Computed properties of KIn2Cu3P2 (R-3m)

KIn2Cu3P2 was modelled from KNa2Cu3P2 (R-3m; itself a constructed crystal) by replacing Na by In.

r2SCAN: meta-GGA DFT (our DFT code), gave the structure
PBEsol: plane-wave DFT (our DFT code), relaxed for itself
PET-OMAD-S: machine-learned potential, relaxed for itself
r2SCAN+rVV10: meta-GGA DFT (our DFT code), relaxed for itself

Computing times, on virtual CPUs of a shared Intel Xeon server
Method | k-points | One run
r2SCAN (our DFT code) | 8×8×8 | 2.7 min on 2 CPUs
PBEsol (our DFT code) | 8×8×8 | 2.3 min on 1 CPU
r2SCAN+rVV10 (our DFT code) | 8×8×8 | 2.7 min on 1 CPU
TASK (GPAW) | 8×8×8 | not given
HSE06 (our DFT code) | 8×8×8 | 2.2 min on 12 CPUs
PET-OMAD-S | n/a | 1.3 s on 1 CPU
One run is the wall time to compute the 8-atom cell from scratch, at fixed geometry with those k-points, plus any analysis of its bands, orbitals and charges, which differs between methods.

A machine-learned potential finds that this structure, once disturbed, distorts and gains at least 26 meV per atom. The formation energy's elemental references include orthorhombic P.

Trigonal, R-3m (No. 166, hexagonal axes), with a = 5.582 Å, c = 18.115 Å
In 6c (0, 0, 0.4162)
P 6c (0, 0, 0.2536)
K 3a (0, 0, 0)
Cu 9d (0, 1/2, 1/2)

At 0 K, r2SCAN finds no imaginary vibration at the zone centre, though PBEsol finds it unstable against strain.

Property | r2SCAN | PBEsol | PET-OMAD-S | r2SCAN+rVV10
Formation energy (eV/atom) | −0.086 | −0.047 | −0.055 | −0.075
Volume per atom (Å³) | 20.37 | 19.31 | 19.34 | 19.64
Highest TO phonon at Γ (cm⁻¹) | 350 | 353 | 354 | n/a

It has no band gap in r2SCAN. Hartree-Fock in our DFT code has no result, as its relaxation didn't settle in 14 steps.